Relaxed point defects in AgBC4N4 (P-43m)

Each is one defect in a periodic cell, named by the atoms that it adds and removes. Nearby atoms may have rearranged, and its site needn't be the most stable one. Unless it was free, the lattice is the bulk crystal's, which may come from another functional.

One interstitial H atom (Ag6B6C24HN24, charge +1), loosely relaxed in r2SCAN:
61
Lattice="5.7438 -5.7438 5.7438 5.7438 -5.7438 -5.7438 5.7438 11.4875 0" pbc="T T T"
N 8.007 -4.646 -4.561
N 10.372 4.454 -4.431
C 8.172 -3.781 -3.808
C 7.845 1.967 -3.757
C 9.674 3.803 -3.773
C 9.521 -1.678 -3.687
B 3.045 -2.94 -2.963
B 8.733 2.914 -2.852
B 8.671 -2.658 -2.791
B 14.127 2.621 -2.65
C 3.993 -3.854 -2.086
C 2.136 -2.026 -2.035
C 7.529 -1.892 -2.018
C 7.778 3.827 -1.98
C 13.345 -1.995 -1.872
C 9.623 2.006 -1.912
C 9.583 -3.452 -1.772
C 13.263 3.445 -1.616
N 4.673 -4.535 -1.442
N 1.478 -1.349 -1.365
N 6.76 -1.288 -1.396
N 4.28 1.402 -1.297
N 7.076 4.482 -1.333
N 12.68 -1.354 -1.175
N 10.266 1.337 -1.221
N 10.219 -4.095 -1.048
N 12.658 4.117 -0.891
Ag 5.948 0.412 -0.337
Ag 5.74 5.753 -0.169
Ag 11.5 -5.537 0.045
Ag 11.48 0.027 0.082
Ag 11.436 5.693 0.088
H 2.759 -0.063 1.013
N 10.277 -7.045 1.168
N 6.953 -4.355 1.23
N 3.207 -1.166 1.258
N 10.09 -1.156 1.315
N 12.926 1.199 1.257
N 6.965 1.342 1.288
N 4.378 4.691 1.29
N 12.914 -4.493 1.377
N 10.002 4.682 1.428
N 6.894 6.685 1.54
C 9.649 -7.75 1.837
C 7.592 -3.665 1.904
C 13.601 1.882 1.902
C 3.08 -2.021 2.026
C 9.417 -1.836 1.964
C 7.636 1.996 1.969
C 9.367 3.923 2.028
C 7.519 7.344 2.26
B 8.472 -2.744 2.842
B 8.531 2.909 2.911
C 7.546 -1.808 3.718
C 9.372 -3.661 3.774
C 9.534 2.026 3.762
C 9.586 7.644 3.818
N 4.66 -4.411 4.412
N 6.873 -1.112 4.353
N 10.268 1.395 4.397
Ag 11.351 5.401 5.403

One interstitial H atom (Ag6B6C24HN24, charge -1), loosely relaxed in r2SCAN:
61
Lattice="5.7438 -5.7438 5.7438 5.7438 -5.7438 -5.7438 5.7438 11.4875 0" pbc="T T T"
N 7.59 -3.935 -4.816
N 10.15 4.433 -4.392
C 9.509 -1.976 -3.734
C 7.674 1.882 -3.747
C 9.488 3.741 -3.735
C 7.564 -3.817 -3.574
H 6.863 -4.316 -2.855
B 8.648 -2.84 -2.75
B 8.571 2.809 -2.829
C 13.408 3.737 -1.982
C 9.571 -3.76 -1.886
C 9.487 1.914 -1.896
C 7.644 3.725 -1.925
C 9.459 7.729 -1.898
C 7.826 -1.898 -1.808
N 10.209 -4.505 -1.265
N 12.811 -1.251 -1.264
N 4.524 1.252 -1.349
N 6.98 4.415 -1.277
N 12.739 4.383 -1.296
N 10.171 1.274 -1.218
N 10.113 7.058 -1.222
N 7.129 -1.249 -1.145
Ag 5.765 -5.722 -0.06
Ag 11.495 -5.817 -0.028
Ag 5.736 0.014 0.037
Ag 11.476 -0.035 0.037
Ag 5.638 5.686 0.023
N 6.995 7.022 1.219
N 10.202 -7.085 1.286
N 7.04 -4.498 1.296
N 12.77 -4.525 1.306
N 4.412 -1.276 1.273
N 10.229 -1.337 1.324
N 7 1.344 1.326
N 12.75 1.286 1.319
N 4.387 4.417 1.28
N 10.187 4.466 1.257
C 3.724 -1.945 1.918
C 9.527 3.813 1.946
C 7.653 7.7 1.885
C 9.526 -7.731 1.967
C 7.708 -3.834 1.966
C 9.544 -2.01 1.967
C 7.68 2.009 1.983
C 13.423 1.958 1.976
B 8.572 8.596 2.813
B 8.626 -2.922 2.878
B 8.621 2.909 2.878
B 14.323 2.888 2.888
C 13.381 3.844 3.728
C 9.523 7.66 3.669
C 9.554 -3.829 3.774
C 7.718 -1.988 3.769
C 9.536 1.98 3.774
C 7.729 3.827 3.805
N 6.94 -6.928 4.315
N 4.511 -4.498 4.267
N 7.047 -1.278 4.385
N 10.201 1.292 4.423
Ag 6.285 -5.052 5.513

One interstitial H atom (Ag6B6C24HN24, atomic moments summing to 0.7 μB), loosely relaxed in r2SCAN:
61
Lattice="5.7438 -5.7438 5.7438 5.7438 -5.7438 -5.7438 5.7438 11.4875 0" pbc="T T T"
N 7.192 -4.295 -4.554
N 10.315 4.613 -4.419
C 9.361 -2.126 -3.884
C 7.797 2.055 -3.868
C 9.624 3.923 -3.797
C 7.432 -4.002 -3.378
B 8.693 2.97 -2.935
B 8.544 -2.927 -2.797
H 6.854 -4.499 -2.557
C 3.802 -3.772 -1.972
C 9.601 2.052 -2.017
C 13.402 3.75 -2.005
C 7.754 3.853 -2.011
C 9.529 -3.768 -1.893
C 7.724 -1.923 -1.895
N 4.471 -4.448 -1.311
N 12.805 -1.254 -1.277
N 4.465 1.31 -1.308
N 10.246 1.369 -1.341
N 12.745 4.43 -1.337
N 7.054 4.467 -1.323
N 10.229 -4.425 -1.245
N 7.068 -1.23 -1.238
Ag 11.561 -5.706 0.013
Ag 5.71 0.024 0.031
Ag 11.47 0.047 -0.022
Ag 0.133 0.155 0
Ag 5.643 5.601 0.038
Ag 11.493 5.732 0.01
N 12.871 -4.378 1.231
N 4.384 -1.314 1.234
N 4.278 4.255 1.155
N 10.26 -7.011 1.286
N 7.048 -4.449 1.272
N 10.196 -1.259 1.263
N 6.997 1.298 1.34
N 12.769 1.347 1.28
N 10.204 4.443 1.301
N 6.969 6.92 1.325
C 9.578 -7.677 1.944
C 7.716 -3.773 1.933
C 3.716 -1.994 1.891
C 9.538 -1.938 1.929
C 13.45 2.006 1.943
C 7.683 1.962 1.994
C 9.54 3.775 1.974
C 7.648 7.617 1.953
B 8.65 -8.588 2.848
B 8.63 -2.855 2.847
B 8.569 8.572 2.823
B 8.616 2.872 2.892
C 9.506 7.688 3.747
C 7.746 -7.664 3.764
C 9.547 -3.768 3.76
C 7.715 -1.94 3.759
C 9.524 1.954 3.811
C 7.724 3.807 3.809
N 7.095 -6.975 4.428
N 4.466 -4.425 4.419
N 7.056 -1.267 4.431
N 10.179 1.273 4.48

One interstitial Zn atom (Ag6B6C24N24Zn, charge +2), loosely relaxed in r2SCAN:
61
Lattice="5.7438 -5.7438 5.7438 5.7438 -5.7438 -5.7438 5.7438 11.4875 0" pbc="T T T"
Ag 5.774 -5.496 -5.672
N 10.191 4.714 -4.448
N 6.933 -4.141 -4.331
N 10.173 -1.101 -4.288
C 7.697 2.151 -3.864
C 9.516 4.017 -3.819
C 7.554 -3.455 -3.634
C 9.439 -1.68 -3.607
B 8.594 3.075 -2.946
B 8.488 -2.568 -2.713
C 7.877 -7.788 -2.246
C 3.735 -3.563 -2.08
C 9.491 2.166 -2.001
C 7.637 3.934 -2.021
C 9.38 -3.52 -1.814
C 13.072 -2.043 -1.835
C 7.587 -1.629 -1.782
C 4.037 2.079 -1.643
N 12.851 4.13 -1.5
N 4.472 -4.132 -1.395
N 10.121 1.52 -1.273
N 6.922 4.525 -1.329
N 10.075 -4.244 -1.237
N 12.469 -1.274 -1.218
N 1.365 -1.057 -1.225
N 6.924 -0.962 -1.11
N 4.683 1.353 -1.022
Ag 11.468 -5.539 -0.07
Ag 11.384 4.063 -0.08
Ag 5.894 -4.502 0.024
Zn 5.762 0.125 0.03
Ag 11.345 0.15 0.023
Ag 5.678 5.807 0.014
N 4.614 -1.123 1.014
N 7.254 7.053 1.007
N 10.092 -6.786 1.223
N 12.75 -4.264 1.239
N 12.615 1.612 1.181
N 6.752 1.147 1.362
N 9.931 4.002 1.352
N 7.281 -4.175 1.487
N 10.253 -1.066 1.543
C 7.972 7.72 1.622
C 3.978 -1.842 1.655
C 9.421 -7.468 1.875
C 13.306 2.228 1.875
C 7.34 1.791 2.119
C 9.186 3.517 2.089
C 7.97 -3.631 2.239
C 9.723 -1.78 2.282
B 3.117 -2.845 2.545
B 8.516 -8.394 2.788
B 8.226 2.72 3.071
B 8.858 -2.73 3.203
C 4.075 -3.699 3.468
C 7.683 -7.481 3.778
C 9.146 1.828 3.991
C 7.879 -1.851 4.077
N 4.722 -4.317 4.202
N 7.113 -1.17 4.613
N 9.896 1.225 4.632

One interstitial Zn atom (Ag6B6C24N24Zn), loosely relaxed in r2SCAN:
61
Lattice="5.7438 -5.7438 5.7438 5.7438 -5.7438 -5.7438 5.7438 11.4875 0" pbc="T T T"
N 10.328 4.417 -4.401
N 6.666 -4.124 -4.137
C 7.65 2.037 -3.869
C 9.554 3.808 -3.795
C 9.428 -1.84 -3.675
C 7.433 -3.504 -3.526
B 8.56 2.929 -2.93
B 8.506 -2.682 -2.695
B 14.457 2.663 -2.676
C 9.469 1.995 -2.035
C 7.669 3.854 -2.004
C 9.511 7.636 -2.011
C 9.412 -3.687 -1.867
C 13.551 3.668 -1.848
C 7.692 -1.728 -1.731
C 15.247 1.686 -1.715
N 4.82 1.686 -1.605
N 12.792 -1.334 -1.402
N 10.171 1.329 -1.403
N 7.13 -7.093 -1.252
N 10.09 -4.407 -1.265
N 7.02 4.511 -1.307
N 10.184 7.012 -1.305
N 6.989 -1.084 -1.077
N 15.939 1.027 -1.065
Ag 11.49 0.004 -0.237
Ag 5.789 -5.74 -0.034
Ag 11.435 -5.747 -0.042
Zn 2.92 -0.018 0.049
Ag 0.304 -0.122 0.109
Ag 5.45 0.098 0.106
Ag 5.74 5.741 0.082
N 10.02 -1.082 1.037
N 12.941 1.097 1.046
N 12.734 -4.381 1.205
N 10.233 4.385 1.213
N 10.147 -7.025 1.289
N 7.085 -4.473 1.293
N 6.9 1.327 1.328
N 7.119 6.982 1.348
N 4.375 4.513 1.369
C 9.371 -1.742 1.73
N 4.875 -1.645 1.704
C 13.592 1.756 1.738
C 9.489 -7.745 1.913
C 7.738 -3.747 1.915
C 7.669 1.936 1.941
C 9.573 3.71 1.882
C 7.804 7.582 2.062
C 4.079 -2.262 2.281
B 8.627 -2.715 2.728
B 14.342 2.723 2.737
B 8.66 2.812 2.813
C 9.756 -3.484 3.535
C 13.229 3.505 3.555
C 7.718 -1.892 3.734
C 9.552 1.89 3.743
C 7.75 3.744 3.709
N 12.44 4.094 4.168
N 7.051 -1.273 4.448
N 10.199 1.231 4.439

One interstitial Zn atom (Ag6B6C24N24Zn, charge -2), loosely relaxed in r2SCAN:
61
Lattice="5.7438 -5.7438 5.7438 5.7438 -5.7438 -5.7438 5.7438 11.4875 0" pbc="T T T"
Ag 5.9 -5.66 -5.633
N 10.032 4.433 -4.573
N 6.957 -4.754 -3.95
C 9.209 -2.156 -3.902
C 7.645 1.84 -3.853
C 9.363 3.769 -3.899
N 10.24 -1.452 -3.824
C 7.597 -4.085 -3.244
B 8.481 2.839 -2.956
B 8.76 -8.52 -2.79
B 8.531 -3.032 -2.565
C 7.529 3.738 -2.057
C 9.487 7.689 -2.053
C 9.476 2.02 -2.033
C 9.72 -9.394 -1.875
C 7.813 -7.672 -1.839
C 9.612 -3.746 -1.702
C 7.676 -2.018 -1.742
N 4.519 1.263 -1.597
N 10.229 1.438 -1.374
N 6.858 4.416 -1.396
N 10.081 6.934 -1.407
N 1.344 -1.245 -1.296
N 10.345 -10.087 -1.19
N 7.08 -7.077 -1.169
N 12.988 -1.257 -1.156
N 7.045 -1.212 -1.191
N 10.444 -4.287 -1.094
Ag 11.756 -6.054 -0.362
Ag 11.445 -0.004 -0.175
Ag 5.698 0.183 -0.049
Zn 2.792 3.477 0.002
Ag 11.419 5.768 -0.029
Ag 5.083 5.339 0.175
N 10.303 -6.996 1.237
N 12.789 -4.633 1.217
N 4.335 -1.111 1.229
N 10.138 -1.079 1.218
N 12.781 1.461 1.152
N 6.781 -4.318 1.256
N 6.989 1.386 1.309
N 10.225 4.336 1.314
N 7.217 7.083 1.371
C 7.641 -3.726 1.772
C 9.515 -1.901 1.757
C 13.45 2.102 1.847
C 9.612 -7.636 1.913
C 3.821 -1.803 2.001
C 7.681 1.955 2.042
C 9.584 3.679 2.021
C 7.865 7.755 2.06
B 8.707 -2.941 2.576
B 8.65 -8.534 2.796
B 8.66 2.787 2.965
C 9.658 -3.904 3.333
C 7.751 -7.628 3.746
N 6.86 -1.387 3.735
C 9.585 1.833 3.838
C 7.897 -2.042 3.904
C 7.834 3.752 3.914
N 10.279 1.153 4.475

One interstitial Zn atom (Ag6B6C24N24Zn, charge -1, atomic moments summing to 0.5 μB), loosely relaxed in r2SCAN:
61
Lattice="5.7438 -5.7438 5.7438 5.7438 -5.7438 -5.7438 5.7438 11.4875 0" pbc="T T T"
N 10.286 4.443 -4.443
N 6.456 -3.867 -3.955
C 7.647 2.057 -3.881
C 9.532 3.829 -3.816
C 9.425 -1.787 -3.641
C 7.35 -3.347 -3.424
B 8.56 2.946 -2.94
B 8.491 -2.592 -2.643
B 14.479 2.582 -2.624
C 9.478 2.014 -2.051
C 7.674 3.87 -2.008
C 9.54 7.607 -2.029
C 9.388 -3.613 -1.825
N 4.963 1.854 -1.787
C 13.573 3.589 -1.799
C 7.742 -1.595 -1.667
C 15.231 1.579 -1.657
N 12.762 -1.365 -1.435
N 10.201 1.358 -1.431
N 7.044 4.542 -1.308
N 10.176 6.973 -1.298
N 10.062 -4.341 -1.228
N 12.896 4.318 -1.206
N 7.068 -0.923 -1.006
N 15.911 0.903 -1.006
Ag 11.483 -0.002 -0.245
Ag 5.82 -5.753 -0.053
Ag 11.405 -5.728 -0.059
Ag 0.405 -0.167 0.127
Ag 5.33 0.15 0.114
Ag 5.745 5.75 0.088
Zn 2.897 -0.026 0.16
N 9.953 -1.033 1.001
N 13.019 1.029 0.996
N 12.747 -4.351 1.167
N 10.224 4.356 1.179
N 10.127 -6.986 1.281
N 7.102 -4.503 1.288
N 6.949 1.295 1.282
N 4.375 4.549 1.389
N 7.122 6.94 1.387
C 9.294 -1.693 1.687
C 13.68 1.69 1.679
N 5.035 -1.869 1.838
C 9.511 -7.751 1.893
C 7.717 -3.738 1.902
C 7.696 1.91 1.917
C 9.58 3.689 1.871
C 7.81 7.525 2.111
C 4.136 -2.394 2.355
B 8.588 -2.686 2.704
B 14.387 2.683 2.697
B 8.662 2.793 2.801
C 9.782 -3.402 3.448
C 13.195 3.399 3.444
C 7.692 -1.868 3.725
C 9.55 1.875 3.737
C 7.741 3.723 3.688
N 12.273 3.89 3.954
N 10.181 1.206 4.439
N 7.06 -1.236 4.46

One interstitial Zn atom (Ag6B6C24N24Zn, charge +1, atomic moments summing to 0.6 μB), loosely relaxed in r2SCAN:
61
Lattice="5.7438 -5.7438 5.7438 5.7438 -5.7438 -5.7438 5.7438 11.4875 0" pbc="T T T"
N 7.45 -4.483 -4.53
N 10.179 -0.992 -4.261
N 10.014 4.183 -4.166
C 7.842 -3.677 -3.789
C 9.493 -1.7 -3.654
C 7.519 1.724 -3.553
C 9.37 3.502 -3.489
B 8.572 -2.668 -2.804
B 8.435 2.585 -2.59
C 9.508 7.581 -2.173
C 7.979 -7.619 -2.083
C 2.099 -1.971 -1.986
C 7.526 -1.834 -1.969
C 9.458 -3.554 -1.838
C 9.345 1.629 -1.725
C 7.549 3.514 -1.669
N 10.184 6.854 -1.576
N 7.298 -6.918 -1.457
N 6.794 -1.208 -1.327
N 13.082 -1.241 -1.281
N 1.701 -1.23 -1.184
N 3.577 1.171 -1.191
N 10.11 -4.216 -1.148
N 10.045 0.933 -1.123
N 6.909 4.208 -0.999
Ag 5.834 -5.807 -0.25
Ag 11.399 -5.692 -0.096
Ag 11.609 -0.225 -0.051
Zn 2.687 -0.095 0.122
Ag 16.152 -0.172 0.165
Ag 5.887 5.844 0.165
Ag 6.016 -0.115 0.383
N 6.865 -4.214 0.982
N 10.148 -7.162 1.065
N 4.103 -0.996 1.081
N 7.358 7.196 1.107
N 12.615 1.309 1.236
N 10.434 4.45 1.196
N 10.448 -1.516 1.336
N 7.202 1.335 1.356
N 12.616 -4.66 1.477
C 7.527 -3.583 1.693
C 9.481 -7.79 1.775
C 8.017 7.822 1.829
C 9.613 -2.054 1.928
C 4.173 -1.867 1.935
C 13.314 1.968 1.881
C 9.778 3.799 1.893
C 7.907 2.01 1.976
B 8.433 -2.762 2.696
B 14.328 2.813 2.734
B 3.17 -2.809 2.801
B 8.873 2.912 2.844
C 7.575 -1.722 3.523
C 9.008 -3.798 3.748
C 3.96 -3.787 3.766
C 9.776 1.985 3.756
C 7.989 3.839 3.773
N 6.943 -0.997 4.17
N 10.437 1.326 4.44
N 4.543 -4.496 4.472

One interstitial Na atom (Ag6B6C24N24Na, charge +1), loosely relaxed in r2SCAN:
61
Lattice="5.7438 -5.7438 5.7438 5.7438 -5.7438 -5.7438 5.7438 11.4875 0" pbc="T T T"
N 7.091 -4.508 -4.488
N 10.162 4.395 -4.366
C 7.676 -3.813 -3.765
C 9.491 -1.978 -3.717
C 7.623 1.927 -3.747
C 9.467 3.744 -3.712
B 14.356 2.854 -2.85
B 8.604 8.577 -2.864
B 8.567 -2.893 -2.818
B 8.536 2.829 -2.824
C 9.548 -9.522 -1.947
C 9.467 -3.813 -1.899
C 7.62 -1.998 -1.932
C 9.453 1.922 -1.913
C 7.624 3.741 -1.911
C 13.445 3.761 -1.93
C 9.52 7.677 -1.942
C 7.698 9.502 -1.935
N 7.046 -7.031 -1.278
N 4.463 -4.453 -1.268
N 6.957 -1.309 -1.284
N 10.141 1.261 -1.26
N 4.452 1.357 -1.254
N 10.137 -4.497 -1.25
N 1.33 -1.298 -1.24
N 12.867 -1.195 -1.235
N 6.949 4.391 -1.233
Ag 6.126 0.28 -0.119
Ag 11.467 -5.769 0.002
Ag 5.781 -5.715 0.005
Ag 16.937 -0.149 -0.045
Na 2.9 0.031 -0.047
Ag 11.488 0.035 -0.036
Ag 5.715 5.706 0.071
N 10.199 -7.07 1.314
N 12.707 -4.488 1.324
N 7.093 -4.423 1.281
N 4.348 -1.232 1.268
N 10.222 -1.247 1.263
N 12.747 1.294 1.293
N 7.022 6.998 1.343
N 7.086 1.433 1.369
N 4.423 4.432 1.364
N 10.31 4.511 1.38
C 7.754 -3.746 1.947
C 9.556 -1.902 1.944
C 9.52 -7.733 1.977
C 3.754 -1.946 1.963
C 13.425 1.938 1.972
C 7.772 2.071 2.046
C 7.687 7.674 2.006
C 9.645 3.849 2.055
B 8.645 -2.806 2.855
B 8.713 2.951 2.962
C 9.566 -3.712 3.786
C 7.718 -1.913 3.774
C 9.595 2.007 3.872
C 7.805 3.876 3.862
N 4.492 -4.442 4.446
N 7.026 -1.278 4.449
N 10.229 1.309 4.541

One interstitial Na atom (Ag6B6C24N24Na, charge -1), loosely relaxed in r2SCAN:
61
Lattice="5.7438 -5.7438 5.7438 5.7438 -5.7438 -5.7438 5.7438 11.4875 0" pbc="T T T"
N 6.52 -4.284 -4.454
N 10.247 4.151 -4.492
C 9.109 -1.638 -4.116
C 7.22 -3.492 -3.982
C 7.722 1.705 -3.806
C 9.579 3.492 -3.813
B 8.201 -2.54 -3.192
B 8.629 2.62 -2.889
B 3.029 -2.682 -2.831
B 14.039 2.654 -2.783
C 9.207 -3.5 -2.409
C 7.382 -1.64 -2.191
N 9.981 -4.242 -1.961
C 7.721 3.581 -2.017
C 3.943 -3.613 -1.922
C 2.104 -1.789 -1.906
C 9.51 1.731 -1.909
C 15.035 1.801 -1.903
C 13.07 3.511 -1.87
C 13.64 -1.696 -1.73
C 3.5 2.173 -1.518
N 7.059 4.286 -1.383
N 4.62 -4.276 -1.256
N 6.857 -1.068 -1.319
N 15.74 1.134 -1.274
N 1.382 -1.183 -1.236
N 10.158 1.129 -1.161
N 12.364 4.173 -1.233
N 13.013 -1.03 -1.021
N 3.781 1.781 -0.456
Ag 5.691 5.585 -0.3
Ag 12.041 -6.439 -0.072
Ag 17.102 -0.119 -0.011
Ag 5.925 -5.47 0.054
Ag 11.442 0.094 0.326
Ag 7.087 -1.321 0.826
N 4.14 4.741 1.047
N 7.629 -4.843 1.233
N 10.452 -6.957 1.326
N 12.819 -4.716 1.256
Na 4.915 0.769 1.336
N 6.899 6.758 1.272
N 3.914 -1.329 1.379
N 12.855 1.523 1.362
N 6.97 1.866 1.372
N 10.248 4.815 1.399
N 10.71 -1.53 1.585
C 8.22 -4.124 1.938
C 9.712 -7.543 1.999
C 3.358 -2.092 2.049
C 13.576 2.164 2.003
C 7.477 7.436 2.01
C 9.975 -2.24 2.147
C 7.73 2.408 2.056
C 9.619 4.131 2.089
B 8.84 -3.031 2.833
C 7.493 -1.745 2.845
B 8.734 3.181 2.991
C 9.671 2.157 3.747
N 6.985 -1.263 3.836
N 10.385 1.422 4.284

One interstitial Na atom (Ag6B6C24N24Na, charge -2, atomic moments summing to 0.6 μB), relaxed in r2SCAN:
61
Lattice="5.7438 -5.7438 5.7438 5.7438 -5.7438 -5.7438 5.7438 11.4875 0" pbc="T T T"
N 10.173 4.536 -4.514
N 7.031 -4.448 -4.412
C 7.815 1.923 -3.793
C 9.509 3.879 -3.83
C 7.326 -4.145 -3.31
C 10.359 -1.146 -3.095
B 8.62 2.957 -2.901
C 13.391 3.647 -2.064
C 7.599 3.829 -2.068
C 9.356 7.61 -1.998
B 7.773 -3.71 -1.935
C 9.545 2.176 -1.888
C 9.118 -4.244 -1.463
C 7.288 -2.352 -1.456
N 12.678 4.265 -1.391
N 6.847 4.416 -1.415
N 13.155 -1.072 -1.254
N 9.971 6.903 -1.314
N 10.209 1.569 -1.156
N 10.147 -4.684 -1.119
N 6.9 -1.308 -1.097
Ag 10.689 -0.833 -1.079
N 4.304 1.687 -0.978
Ag 6.375 -5.109 -0.66
Ag 11.666 -5.868 -0.129
Ag 5.767 0.244 -0.097
Ag 5.621 5.697 -0.058
Na 2.961 2.949 0.569
N 10.157 -1.443 0.905
N 10.377 4.558 1.128
N 7.099 6.964 1.137
N 12.642 1.264 1.246
N 10.327 -7.208 1.321
N 12.967 -4.582 1.309
N 4.33 -1.109 1.267
N 7.019 1.551 1.315
N 6.997 -4.541 1.456
N 4.483 4.514 1.485
C 9.559 -2.011 1.721
C 9.723 3.902 1.824
C 7.762 7.641 1.801
C 9.544 -7.806 1.931
C 3.732 -1.889 1.879
C 13.333 1.943 1.883
C 7.772 2.187 1.924
C 7.72 -3.828 2.021
B 8.626 8.576 2.743
B 8.703 -2.841 2.76
B 14.271 2.825 2.797
B 8.8 3.043 2.776
C 3.84 -3.793 3.643
C 9.687 -3.731 3.678
C 7.798 -1.847 3.651
C 9.655 2.06 3.677
C 13.387 3.771 3.711
C 8.009 3.998 3.759
N 4.533 -4.421 4.324
N 10.221 1.355 4.398
N 12.736 4.421 4.412
N 7.445 -1.487 4.732
Ag 5.801 -5.66 5.702

One interstitial Na atom (Ag6B6C24N24Na, atomic moments summing to 0.5 μB), loosely relaxed in r2SCAN:
61
Lattice="5.7438 -5.7438 5.7438 5.7438 -5.7438 -5.7438 5.7438 11.4875 0" pbc="T T T"
N 7.042 -4.648 -4.408
N 10.179 4.307 -4.393
C 9.471 -2.103 -3.752
C 7.622 -3.914 -3.721
C 7.606 1.958 -3.668
C 9.488 3.702 -3.69
B 8.624 8.577 -2.873
B 8.509 -2.948 -2.82
B 8.536 2.849 -2.755
B 14.337 2.806 -2.778
C 7.625 -1.949 -1.98
C 9.51 7.605 -1.995
C 9.398 -3.825 -1.852
C 7.734 9.469 -1.907
C 9.432 1.912 -1.843
C 13.433 3.693 -1.832
C 7.685 3.821 -1.848
N 4.566 1.554 -1.48
N 7.037 -1.164 -1.369
N 10.158 6.893 -1.354
N 12.802 -1.277 -1.305
N 10.056 -4.481 -1.163
N 1.386 -1.344 -1.184
N 10.12 1.243 -1.196
N 12.757 4.352 -1.164
N 7.101 4.565 -1.183
Ag 6.223 0.709 -0.54
Na 3.007 0.222 -0.188
Ag 5.777 -5.709 0.031
Ag 11.492 -5.72 0.036
Ag 16.997 -0.153 0.003
Ag 11.477 -0.056 0.012
Ag 5.676 5.652 0.133
N 6.998 -4.239 1.11
N 7.337 1.409 1.135
N 12.803 1.361 1.182
N 12.727 -4.435 1.349
N 4.147 -1.227 1.252
N 4.424 4.273 1.319
N 10.246 -7.05 1.358
N 10.449 -1.355 1.452
N 10.358 4.535 1.494
N 6.957 6.925 1.489
C 7.653 -3.592 1.815
C 7.915 2.006 1.94
C 13.447 1.992 1.906
C 9.553 -7.712 2.006
C 3.644 -1.971 1.986
C 9.582 -1.908 1.996
C 9.695 3.833 2.132
C 7.658 7.607 2.107
B 8.537 -2.757 2.816
B 8.738 2.882 2.966
C 7.632 -1.797 3.678
C 3.843 -3.817 3.817
C 7.756 3.784 3.817
C 9.218 -3.819 3.877
C 9.593 1.964 3.925
N 6.972 -1.145 4.373
N 4.54 -4.484 4.454
N 10.221 1.308 4.639

One interstitial Na atom (Ag6B6C24N24Na, charge -3), loosely relaxed in r2SCAN:
61
Lattice="5.7438 -5.7438 5.7438 5.7438 -5.7438 -5.7438 5.7438 11.4875 0" pbc="T T T"
N 10.414 4.324 -4.807
N 6.946 -3.849 -4.177
C 10.004 3.966 -3.762
C 7.67 -3.257 -3.497
C 9.677 -1.666 -3.494
B 8.86 8.318 -3.116
C 6.541 1.289 -2.957
B 8.711 -2.515 -2.568
B 9.488 3.537 -2.41
C 4.132 -4.076 -2.321
C 2.343 -2.272 -2.072
C 9.823 2.141 -1.912
C 8.201 4.164 -1.89
C 9.545 -3.609 -1.797
N 4.86 -4.747 -1.715
C 13.257 -2.217 -1.634
C 7.922 -1.677 -1.495
N 10.081 1.075 -1.493
C 13.652 3.221 -1.544
N 7.216 4.627 -1.453
N 1.771 -1.614 -1.312
N 12.926 -1.142 -1.291
N 10.153 -4.396 -1.199
N 3.383 1.206 -1.219
Ag 6.752 1.414 -0.931
N 12.914 3.702 -0.79
Ag 10.699 4.596 -0.76
N 7.308 -1.139 -0.672
Ag 12.427 -4.701 -0.544
Ag 11.354 -0.071 -0.142
Na 1.333 0.319 -0.102
Ag 5.956 5.728 -0.004
N 10.194 -7.321 0.846
N 6.786 -4.208 0.792
N 7.087 1.675 1.104
N 10.251 -1.415 1.292
N 12.727 1.075 1.311
N 3.262 -0.851 1.442
N 10.423 4.585 1.418
C 7.42 -3.601 1.549
N 4.654 4.604 1.512
N 7.381 6.776 1.457
C 9.621 -7.985 1.605
N 12.3 -4.614 1.632
C 9.435 -2.008 1.859
C 13.542 1.681 1.865
C 3.337 -1.783 2.128
C 7.465 1.847 2.196
C 8.05 7.402 2.164
B 8.276 -2.789 2.595
C 10.379 4.468 2.576
B 3.121 -3.054 3.057
C 7.394 -1.772 3.422
B 7.911 2.144 3.618
C 8.827 -3.807 3.676
C 4.429 -3.688 3.687
N 6.776 -1.084 4.122
C 9.233 1.582 4.126
N 5.336 -4.181 4.214
N 10.253 1.184 4.549
Ag 10.324 4.295 4.606

One interstitial Be atom (Ag6B6BeC24N24, charge +2), loosely relaxed in r2SCAN:
61
Lattice="5.7438 -5.7438 5.7438 5.7438 -5.7438 -5.7438 5.7438 11.4875 0" pbc="T T T"
N 10.19 4.765 -4.403
N 6.861 -4.014 -4.254
N 10.051 -0.97 -4.176
C 7.729 2.17 -3.84
C 9.539 4.047 -3.767
C 7.448 -3.324 -3.532
C 9.314 -1.529 -3.479
B 8.632 3.075 -2.897
B 8.359 -2.427 -2.582
C 7.931 -7.674 -2.333
C 3.754 -3.504 -2.014
C 13.008 -2.198 -2.005
C 9.54 2.132 -1.982
C 7.675 3.91 -1.937
C 9.278 -3.398 -1.713
C 7.432 -1.498 -1.637
N 12.901 4.188 -1.56
C 4.14 1.927 -1.503
N 4.493 -4.04 -1.303
N 12.459 -1.419 -1.349
N 10.172 1.461 -1.277
N 9.996 -4.146 -1.193
N 6.962 4.489 -1.23
N 6.744 -0.846 -0.972
N 4.778 1.184 -0.889
Ag 11.404 4.047 -0.165
Ag 11.489 -5.512 -0.115
Ag 11.434 0.014 0.029
Be 5.716 0.096 0.035
Ag 11.484 -11.14 0.059
Ag 5.921 -4.469 0.113
Ag 5.633 5.837 0.055
N 4.7 -0.979 0.897
N 7.25 7.191 0.947
N 10.087 -6.799 1.198
N 12.787 -4.231 1.242
N 6.625 0.995 1.158
N 12.674 1.535 1.214
N 9.899 3.841 1.213
C 4.052 -1.695 1.532
C 7.999 7.864 1.52
N 7.331 -4.204 1.584
N 10.374 -1.235 1.616
C 9.423 -7.472 1.868
C 7.23 1.627 1.912
C 13.334 2.191 1.905
C 9.124 3.338 1.907
C 8.047 -3.715 2.349
B 3.175 -2.7 2.425
C 9.852 -1.928 2.383
B 8.521 -8.384 2.808
B 8.135 2.549 2.875
B 8.973 -2.855 3.328
C 4.122 -3.569 3.359
C 7.665 -7.444 3.766
C 9.06 1.667 3.812
N 4.734 -4.197 4.118
C 7.989 -1.931 4.17
N 7.089 -6.74 4.484
N 9.818 1.112 4.489
N 7.208 -1.218 4.644
